Relaxed structures from a DFT study of the CsCl-type NiAl(110) / 4 atomic planes of bcc Mo(110) / CsCl-type NiAl(110) junction

They can include metastable forms and reference structures, such as a clean host or a free molecule. Learned potentials proposed many of the starting structures, and made any amorphous part.

The stack (40 Al, 24 Mo and 40 Ni atoms), relaxed in r2SCAN under constraints:
104
Lattice="5.5924 0 0 0 7.9089 0 0 0 41" pbc="T T F"
Al 1.398 0 6.5
Al 4.194 0 6.5
Ni 0 1.977 6.5
Ni 2.796 1.977 6.5
Al 1.398 3.954 6.5
Al 4.194 3.954 6.5
Ni 0 5.932 6.5
Ni 2.796 5.932 6.5
Ni 0 0 8.555
Ni 2.796 0 8.555
Al 1.398 1.977 8.555
Al 4.194 1.977 8.555
Ni 0 3.954 8.555
Ni 2.796 3.954 8.555
Al 1.398 5.932 8.555
Al 4.194 5.932 8.555
Al 1.398 0 10.604
Al 4.194 0 10.604
Ni 2.794 1.972 10.601
Ni 5.591 1.972 10.601
Al 1.398 3.954 10.613
Al 4.194 3.954 10.613
Ni 0.002 5.937 10.601
Ni 2.798 5.937 10.601
Ni 0 0 12.653
Ni 2.796 0 12.653
Al 1.385 1.98 12.667
Al 4.181 1.98 12.667
Ni 0 3.954 12.672
Ni 2.796 3.954 12.672
Al 1.411 5.929 12.667
Al 4.208 5.929 12.667
Al 1.399 0 14.702
Al 4.195 0 14.702
Ni 2.75 1.947 14.73
Ni 5.546 1.947 14.73
Al 1.397 3.954 14.715
Al 4.193 3.954 14.715
Ni 0.047 5.962 14.73
Ni 2.843 5.962 14.73
Mo 0.994 2.6 17.012
Mo 3.79 2.6 17.012
Mo 1.808 5.302 17.013
Mo 4.604 5.302 17.013
Mo 0.002 7.906 17.004
Mo 2.798 7.906 17.004
Mo 1.867 1.322 19.17
Mo 4.663 1.322 19.17
Mo 0.003 3.951 19.173
Mo 2.799 3.951 19.173
Mo 0.935 6.58 19.17
Mo 3.731 6.58 19.17
Mo 0.935 2.626 21.349
Mo 3.731 2.626 21.349
Mo 1.867 5.277 21.349
Mo 4.663 5.276 21.349
Mo 0.003 7.906 21.346
Mo 2.799 7.906 21.346
Mo 1.808 1.348 23.507
Mo 4.604 1.348 23.507
Mo 0.003 3.951 23.515
Mo 2.799 3.951 23.515
Mo 0.994 6.555 23.507
Mo 3.79 6.555 23.507
Ni 0.05 2.004 25.789
Ni 2.846 2.004 25.789
Al 1.402 3.95 25.817
Al 4.198 3.951 25.817
Ni 2.753 5.898 25.789
Ni 5.55 5.898 25.789
Al 1.402 7.905 25.804
Al 4.198 7.905 25.804
Ni 0.004 7.905 27.848
Ni 2.8 7.905 27.848
Al 1.415 1.971 27.853
Al 4.211 1.971 27.853
Ni 0.004 3.951 27.866
Ni 2.8 3.951 27.866
Al 1.389 5.93 27.853
Al 4.185 5.93 27.853
Ni 0.005 1.979 29.919
Ni 2.802 1.979 29.919
Al 1.402 3.951 29.916
Al 4.198 3.951 29.916
Ni 0.002 5.922 29.919
Ni 2.798 5.922 29.919
Al 1.402 7.905 29.906
Al 4.198 7.905 29.906
Al 1.402 1.973 31.965
Al 4.198 1.973 31.965
Ni 0.004 3.951 31.965
Ni 2.8 3.951 31.965
Al 1.402 5.928 31.965
Al 4.198 5.928 31.965
Ni 0.004 7.905 31.965
Ni 2.8 7.905 31.965
Ni 0.004 1.973 34.019
Ni 2.8 1.973 34.019
Al 1.402 3.951 34.019
Al 4.198 3.951 34.019
Ni 0.004 5.928 34.019
Ni 2.8 5.928 34.019
Al 1.402 7.905 34.019
Al 4.198 7.905 34.019

The stack (40 Al, 24 Mo and 40 Ni atoms), relaxed in r2SCAN under constraints:
104
Lattice="5.5924 0 0 0 7.9089 0 0 0 41" pbc="T T F"
Al 1.398 0 6.5
Al 4.194 0 6.5
Ni 0 1.977 6.5
Ni 2.796 1.977 6.5
Al 1.398 3.954 6.5
Al 4.194 3.954 6.5
Ni 0 5.932 6.5
Ni 2.796 5.932 6.5
Ni 0 0 8.555
Ni 2.796 0 8.555
Al 1.398 1.977 8.555
Al 4.194 1.977 8.555
Ni 0 3.954 8.555
Ni 2.796 3.954 8.555
Al 1.398 5.932 8.555
Al 4.194 5.932 8.555
Al 1.398 0.001 10.613
Al 4.194 0.001 10.613
Ni 0.002 1.983 10.6
Ni 2.798 1.983 10.6
Al 1.398 3.955 10.603
Al 4.194 3.955 10.603
Ni 2.794 5.927 10.601
Ni 5.591 5.927 10.601
Ni 0 0.005 12.671
Ni 2.796 0.005 12.671
Al 1.412 1.979 12.666
Al 4.208 1.979 12.666
Ni 0 3.959 12.653
Ni 2.796 3.959 12.653
Al 1.385 5.938 12.667
Al 4.181 5.938 12.667
Al 1.398 0.005 14.715
Al 4.194 0.005 14.715
Ni 0.047 2.012 14.73
Ni 2.843 2.012 14.73
Al 1.399 3.959 14.702
Al 4.195 3.959 14.702
Ni 2.75 5.906 14.73
Ni 5.546 5.906 14.73
Mo 1.806 1.356 17.012
Mo 4.602 1.356 17.012
Mo 0.001 3.959 17.003
Mo 2.797 3.959 17.003
Mo 0.993 6.562 17.012
Mo 3.79 6.562 17.012
Mo 0.002 0.005 19.173
Mo 2.798 0.005 19.173
Mo 0.933 2.634 19.17
Mo 3.73 2.634 19.17
Mo 1.865 5.285 19.17
Mo 4.661 5.285 19.17
Mo 1.866 1.332 21.349
Mo 4.662 1.332 21.349
Mo 0.003 3.961 21.345
Mo 2.799 3.961 21.345
Mo 0.934 6.591 21.35
Mo 3.73 6.591 21.35
Mo 0.002 0.007 23.516
Mo 2.798 0.007 23.516
Mo 0.994 2.609 23.507
Mo 3.79 2.609 23.507
Mo 1.805 5.312 23.508
Mo 4.602 5.312 23.508
Al 1.401 0.005 25.818
Al 4.198 0.005 25.818
Ni 2.753 1.952 25.79
Ni 5.55 1.952 25.79
Al 1.403 3.959 25.805
Al 4.199 3.959 25.805
Ni 0.05 5.967 25.789
Ni 2.847 5.967 25.789
Ni 0.004 3.959 27.848
Ni 2.8 3.959 27.848
Ni 0.004 0.005 27.866
Ni 2.8 0.005 27.866
Al 1.389 1.985 27.853
Al 4.185 1.985 27.853
Al 1.415 5.934 27.853
Al 4.211 5.934 27.853
Al 1.402 0.009 29.916
Al 4.198 0.009 29.916
Ni 0.002 1.981 29.92
Ni 2.798 1.981 29.92
Al 1.402 3.963 29.907
Al 4.198 3.963 29.907
Ni 0.005 5.946 29.919
Ni 2.802 5.946 29.919
Ni 0.003 0.009 31.965
Ni 2.8 0.009 31.965
Al 1.401 1.986 31.965
Al 4.198 1.986 31.965
Ni 0.003 3.963 31.965
Ni 2.8 3.963 31.965
Al 1.401 5.941 31.965
Al 4.198 5.941 31.965
Al 1.401 0.009 34.02
Al 4.198 0.009 34.02
Ni 0.003 1.986 34.02
Ni 2.8 1.986 34.02
Al 1.401 3.963 34.02
Al 4.198 3.963 34.02
Ni 0.003 5.941 34.02
Ni 2.8 5.941 34.02

The stack (40 Al, 24 Mo and 40 Ni atoms), relaxed in r2SCAN under constraints:
104
Lattice="5.5924 0 0 0 7.9089 0 0 0 41" pbc="T T F"
Al 1.398 0 6.5
Al 4.194 0 6.5
Ni 0 1.977 6.5
Ni 2.796 1.977 6.5
Al 1.398 3.954 6.5
Al 4.194 3.954 6.5
Ni 0 5.932 6.5
Ni 2.796 5.932 6.5
Ni 0 0 8.555
Ni 2.796 0 8.555
Al 1.398 1.977 8.555
Al 4.194 1.977 8.555
Ni 0 3.954 8.555
Ni 2.796 3.954 8.555
Al 1.398 5.932 8.555
Al 4.194 5.932 8.555
Al 1.398 0 10.603
Al 4.194 0 10.603
Ni 2.794 1.972 10.6
Ni 5.59 1.972 10.6
Al 1.398 3.955 10.612
Al 4.194 3.955 10.612
Ni 0.002 5.937 10.6
Ni 2.798 5.937 10.6
Ni 2.795 0.001 12.653
Ni 5.591 0.001 12.653
Al 1.384 1.981 12.666
Al 4.18 1.981 12.666
Ni 0 3.955 12.67
Ni 2.796 3.955 12.67
Al 1.41 5.93 12.666
Al 4.207 5.93 12.666
Al 1.395 0.001 14.699
Al 4.191 0.001 14.699
Ni 2.748 1.95 14.731
Ni 5.544 1.95 14.731
Al 1.402 3.957 14.713
Al 4.198 3.957 14.713
Ni 0.044 5.964 14.732
Ni 2.841 5.964 14.731
Mo 2.787 0.016 17
Mo 5.583 0.016 17
Mo 0.978 2.62 17.012
Mo 3.774 2.62 17.012
Mo 1.79 5.321 17.011
Mo 4.586 5.321 17.011
Mo 1.848 1.344 19.165
Mo 4.645 1.344 19.165
Mo 2.779 3.973 19.18
Mo 5.575 3.973 19.18
Mo 0.923 6.606 19.17
Mo 3.719 6.606 19.17
Mo 1.852 5.294 21.342
Mo 4.649 5.294 21.342
Mo 2.783 0.015 21.357
Mo 5.579 0.015 21.357
Mo 0.912 2.662 21.353
Mo 3.708 2.662 21.353
Mo 1.842 1.342 23.522
Mo 4.638 1.342 23.522
Mo 0.046 3.946 23.513
Mo 2.842 3.946 23.513
Mo 0.858 6.647 23.508
Mo 3.654 6.647 23.508
Al 0.434 1.368 25.824
Al 3.23 1.368 25.824
Ni 1.784 3.313 25.792
Ni 4.58 3.313 25.792
Al 0.424 5.319 25.81
Al 3.22 5.319 25.81
Ni 1.876 7.327 25.791
Ni 4.672 7.327 25.791
Ni 1.829 1.369 27.87
Ni 4.626 1.369 27.87
Al 0.418 3.35 27.858
Al 3.214 3.35 27.858
Ni 1.828 5.326 27.852
Ni 4.624 5.326 27.852
Al 0.444 7.299 27.856
Al 3.24 7.299 27.856
Al 0.43 1.376 29.92
Al 3.227 1.376 29.92
Ni 1.826 3.348 29.923
Ni 4.623 3.348 29.923
Al 0.43 5.33 29.91
Al 3.226 5.33 29.91
Ni 1.83 7.314 29.922
Ni 4.626 7.314 29.922
Ni 1.828 1.379 31.968
Ni 4.625 1.379 31.968
Al 0.43 3.356 31.968
Al 3.226 3.356 31.968
Ni 1.828 5.333 31.968
Ni 4.625 5.333 31.968
Al 0.43 7.311 31.968
Al 3.226 7.311 31.968
Al 0.43 1.379 34.023
Al 3.226 1.379 34.023
Ni 1.828 3.356 34.023
Ni 4.625 3.356 34.023
Al 0.43 5.333 34.023
Al 3.226 5.333 34.023
Ni 1.828 7.311 34.023
Ni 4.625 7.311 34.023

One of the parted halves (20 Al, 24 Mo and 20 Ni atoms), relaxed in r2SCAN with the first 16 atoms held:
64
Lattice="5.5924 0 0 0 7.9089 0 0 0 41" pbc="T T F"
Al 1.398 0 6.5
Al 4.194 0 6.5
Ni 0 1.977 6.5
Ni 2.796 1.977 6.5
Al 1.398 3.954 6.5
Al 4.194 3.954 6.5
Ni 0 5.932 6.5
Ni 2.796 5.932 6.5
Ni 0 0 8.555
Ni 2.796 0 8.555
Al 1.398 1.977 8.555
Al 4.194 1.977 8.555
Ni 0 3.954 8.555
Ni 2.796 3.954 8.555
Al 1.398 5.932 8.555
Al 4.194 5.932 8.555
Ni 2.794 1.968 10.6
Ni 5.59 1.968 10.6
Al 1.398 3.95 10.613
Al 4.194 3.95 10.613
Ni 0.001 5.933 10.601
Ni 2.798 5.933 10.601
Al 1.398 7.905 10.605
Al 4.194 7.905 10.605
Al 1.384 1.97 12.667
Al 4.181 1.97 12.666
Ni 2.795 3.945 12.67
Ni 5.592 3.945 12.67
Al 1.41 5.92 12.668
Al 4.206 5.92 12.668
Ni 2.795 7.899 12.655
Ni 5.592 7.899 12.655
Ni 2.749 1.934 14.732
Ni 5.545 1.934 14.732
Al 1.396 3.941 14.716
Al 4.192 3.941 14.715
Ni 0.045 5.948 14.734
Ni 2.841 5.948 14.734
Al 1.397 7.897 14.702
Al 4.193 7.897 14.702
Mo 0.994 2.58 17.014
Mo 3.789 2.582 17.014
Mo 1.804 5.287 17.017
Mo 4.601 5.286 17.016
Mo -0.001 7.888 17.005
Mo 2.796 7.888 17.005
Mo 1.86 1.304 19.168
Mo 4.657 1.303 19.168
Mo 0 3.933 19.177
Mo 2.797 3.932 19.177
Mo 0.936 6.562 19.169
Mo 3.732 6.563 19.169
Mo 0.928 2.615 21.37
Mo 3.725 2.614 21.37
Mo 1.867 5.249 21.371
Mo 4.663 5.25 21.371
Mo 0 7.886 21.376
Mo 2.795 7.887 21.376
Mo 1.866 1.293 23.43
Mo 4.664 1.29 23.43
Mo 2.797 3.93 23.426
Mo 5.591 3.933 23.426
Mo 0.93 6.571 23.43
Mo 3.724 6.573 23.43

One of the parted halves (20 Al and 20 Ni atoms), relaxed in r2SCAN with the first 16 atoms held:
40
Lattice="5.5924 0 0 0 7.9089 0 0 0 41" pbc="T T F"
Al 1.402 1.973 31.965
Al 4.198 1.973 31.965
Ni 0.004 3.951 31.965
Ni 2.8 3.951 31.965
Al 1.402 5.928 31.965
Al 4.198 5.928 31.965
Ni 0.004 7.905 31.965
Ni 2.8 7.905 31.965
Ni 0.004 1.973 34.019
Ni 2.8 1.973 34.019
Al 1.402 3.951 34.019
Al 4.198 3.951 34.019
Ni 0.004 5.928 34.019
Ni 2.8 5.928 34.019
Al 1.402 7.905 34.019
Al 4.198 7.905 34.019
Al 1.402 3.949 25.692
Al 4.198 3.949 25.692
Al 1.402 7.904 25.692
Al 4.198 7.904 25.692
Ni 0.003 1.972 25.918
Ni 2.8 1.972 25.918
Ni 0.004 5.926 25.918
Ni 2.8 5.926 25.919
Al 1.402 1.972 27.857
Al 4.198 1.972 27.857
Ni 0.004 3.949 27.872
Ni 2.8 3.95 27.872
Al 1.402 5.927 27.857
Al 4.198 5.927 27.857
Ni 0.003 7.904 27.871
Ni 2.8 7.904 27.871
Ni 0.004 1.973 29.907
Ni 2.8 1.973 29.908
Al 4.198 3.95 29.915
Al 1.402 3.95 29.915
Ni 0.004 5.927 29.907
Ni 2.8 5.927 29.907
Al 1.402 7.904 29.915
Al 4.198 7.905 29.915
